Relaxed crystal structures

NbPd3Te3 (P63/mcm), relaxed in r2SCAN+rVV10:
{"group": "P6_3/mcm", "cell": {"a": 7.964, "c": 5.802}, "sites": [["Pd", "6g", 0.3192, 0, 0.25], ["Nb", "2b", 0, 0, 0], ["Te", "6g", 0.6617, 0, 0.25]]}

NbPd3Te3 (P21/m), relaxed in r2SCAN+rVV10:
{"group": "P2_1/m", "cell": {"a": 7.663, "b": 3.925, "c": 11.243, "beta": 116.57}, "sites": [["Nb", "2e", -0.0076, 0.25, 0.7082], ["Pd", "2e", 0.0071, 0.75, 0.9073], ["Pd", "2e", 0.129, 0.75, 0.5704], ["Pd", "2e", 0.3035, 0.25, 0.0032], ["Te", "2e", 0.7381, 0.25, 0.8175], ["Te", "2e", 0.3019, 0.75, 0.8314], ["Te", "2e", 0.2724, 0.25, 0.4746]]}

NbPd3Te3 (Pnma), relaxed in r2SCAN+rVV10:
{"group": "Pnma", "cell": {"a": 11.208, "b": 3.907, "c": 13.748}, "sites": [["Nb", "4c", 0.2881, 0.25, 0.0132], ["Pd", "4c", 0.0931, 0.75, 1.001], ["Pd", "4c", 0.4681, 0.75, 0.9375], ["Pd", "4c", 0.0847, 0.25, 0.8434], ["Te", "4c", 0.0975, 0.25, 0.1368], ["Te", "4c", 0.2566, 0.75, 0.8587], ["Te", "4c", 0.6009, 0.25, 0.8569]]}

NbPd3Te3 (P21/m), relaxed in r2SCAN+rVV10:
{"group": "P2_1/m", "cell": {"a": 8.036, "b": 3.742, "c": 11.237, "beta": 115.19}, "sites": [["Nb", "2e", 1.0079, 0.25, 0.7098], ["Pd", "2e", 0.042, 0.75, 0.9192], ["Pd", "2e", 0.1275, 0.75, 0.5649], ["Pd", "2e", 0.5104, 0.75, 0.6809], ["Te", "2e", 0.7594, 0.25, 0.8201], ["Te", "2e", 0.3011, 0.75, 0.831], ["Te", "2e", 0.2718, 0.25, 0.4602]]}

NbPd3Te3 (Pmmn), relaxed in r2SCAN+rVV10:
{"group": "Pmmn", "origin": 2, "cell": {"a": 12.215, "b": 3.883, "c": 6.529}, "sites": [["Nb", "2a", 0.25, 0.25, 0.2878], ["Pd", "2b", 0.25, 0.75, -0.0246], ["Pd", "4f", 0.0852, 0.25, -0.0132], ["Te", "2a", 0.25, 0.25, 0.7014], ["Te", "4f", 0.5799, 0.25, 0.7017]]}

NbPd3Te3 (Amm2), relaxed in r2SCAN+rVV10:
{"group": "Amm2", "cell": {"a": 3.909, "b": 22.508, "c": 13.795}, "sites": [["Nb", "4d", 0, 0.1005, 0.008], ["Nb", "4e", 0.5, 0.3144, 0.9891], ["Pd", "2b", 0.5, 0, 1.007], ["Pd", "2a", 0, 0, 0.865], ["Pd", "4e", 0.5, 0.1903, 0.9314], ["Pd", "4d", 0, 0.2226, 0.0564], ["Pd", "4d", 0, 0.4108, 0.0005], ["Pd", "4e", 0.5, 0.406, 0.1502], ["Pd", "2b", 0.5, 0, 0.5047], ["Pd", "2a", 0, 0, 0.3369], ["Te", "2a", 0, 0, 0.1352], ["Te", "4e", 0.5, 0.0854, 0.8516], ["Te", "4d", 0, 0.2622, 0.8606], ["Te", "4e", 0.5, 0.1527, 0.134], ["Te", "4d", 0, 0.3241, 0.1456], ["Te", "4e", 0.5, 0.4108, 0.8665], ["Te", "2a", 0, 0, 0.6452]]}

NbPd3Te3 (P21/m), relaxed in r2SCAN+rVV10:
{"group": "P2_1/m", "cell": {"a": 8.083, "b": 3.927, "c": 10.436, "beta": 101.5}, "sites": [["Nb", "2e", 0.3225, 0.25, 0.28], ["Pd", "2e", 0.0919, 0.75, 0.0991], ["Pd", "2e", 0.3869, 0.75, 0.503], ["Pd", "2e", 0.4537, 0.75, 0.0882], ["Te", "2e", 0.2454, 0.25, 0.9986], ["Te", "2e", 0.0909, 0.75, 0.3487], ["Te", "2e", 0.6148, 0.75, 0.3293]]}

NbPd3Te3 (Pmma), relaxed in r2SCAN+rVV10:
{"group": "Pmma", "cell": {"a": 18.61, "b": 3.802, "c": 17.587}, "sites": [["Nb", "4i", 0.3755, 0, 0.2223], ["Nb", "4j", 0.6295, 0.5, 0.1872], ["Pd", "2f", 0.25, 0.5, 0.209], ["Pd", "4j", 0.481, 0.5, 0.1558], ["Pd", "4i", 0.5252, 0, 0.2524], ["Pd", "2e", 0.25, 0, 0.8124], ["Pd", "2f", 0.25, 0.5, 0.7022], ["Pd", "2f", 0.25, 0.5, 0.4352], ["Pd", "4i", 0.3763, 0, 0.4107], ["Pd", "4i", 0.5396, 0, 0.4343], ["Te", "2e", 0.25, 0, 0.3175], ["Te", "4j", 0.3496, 0.5, 0.1039], ["Te", "4i", 0.5644, 0, 0.0879], ["Te", "4j", 0.4457, 0.5, 0.3241], ["Te", "4i", 0.6502, 0, 0.3144], ["Te", "2f", 0.25, 0.5, 0.9123], ["Te", "4j", 0.3686, 0.5, 0.5181]]}

NbPd3Te3 (C2/m), relaxed in r2SCAN+rVV10:
{"group": "C2/m", "cell": {"a": 15.426, "b": 3.877, "c": 11.23, "beta": 116.82}, "sites": [["Nb", "4i", 0.2387, 0, 0.2809], ["Pd", "4i", 0.7541, 0, 0.0964], ["Pd", "4i", 0.8138, 0, 0.5088], ["Pd", "4i", 0.4093, 0, 0.1709], ["Te", "4i", 0.1137, 0, 0.0152], ["Te", "4i", 0.8939, 0, 0.3455], ["Te", "4i", 0.3922, 0, 0.6945]]}

NbPd3Te3 (P21/m), relaxed in r2SCAN+rVV10:
{"group": "P2_1/m", "cell": {"a": 6.843, "b": 3.934, "c": 11.228, "beta": 89.55}, "sites": [["Nb", "2e", 0.9713, 0.25, 0.2876], ["Pd", "2e", -0.0093, 0.75, 0.0938], ["Pd", "2e", 0.1232, 0.75, 0.4641], ["Pd", "2e", 0.3035, 0.25, 0.0855], ["Te", "2e", 0.7178, 0.25, 0.0975], ["Te", "2e", 0.2839, 0.75, 0.2532], ["Te", "2e", 0.2783, 0.25, 0.5995]]}

NbPd3Te3 (Pnma), relaxed in r2SCAN+rVV10:
{"group": "Pnma", "cell": {"a": 23, "b": 3.913, "c": 6.819}, "sites": [["Nb", "4c", 0.8959, 0.25, 0.0316], ["Pd", "4c", 0.8005, 0.75, 0.0147], ["Pd", "4c", 0.9818, 0.75, 0.8768], ["Pd", "4c", 0.8044, 0.25, 0.7129], ["Te", "4c", 0.7985, 0.25, 0.277], ["Te", "4c", 0.8801, 0.75, 0.714], ["Te", "4c", 0.0497, 0.25, 0.7211]]}

NbPd3Te3 (Pmmn), relaxed in r2SCAN+rVV10:
{"group": "Pmmn", "origin": 2, "cell": {"a": 4.162, "b": 11.855, "c": 6.6}, "sites": [["Pd", "2a", 0.25, 0.25, 0.1947], ["Pd", "4e", 0.25, 0.0828, 0.5056], ["Nb", "2b", 0.25, 0.75, 0.4926], ["Te", "2a", 0.25, 0.25, 0.7861], ["Te", "4e", 0.25, 0.5859, 0.7755]]}
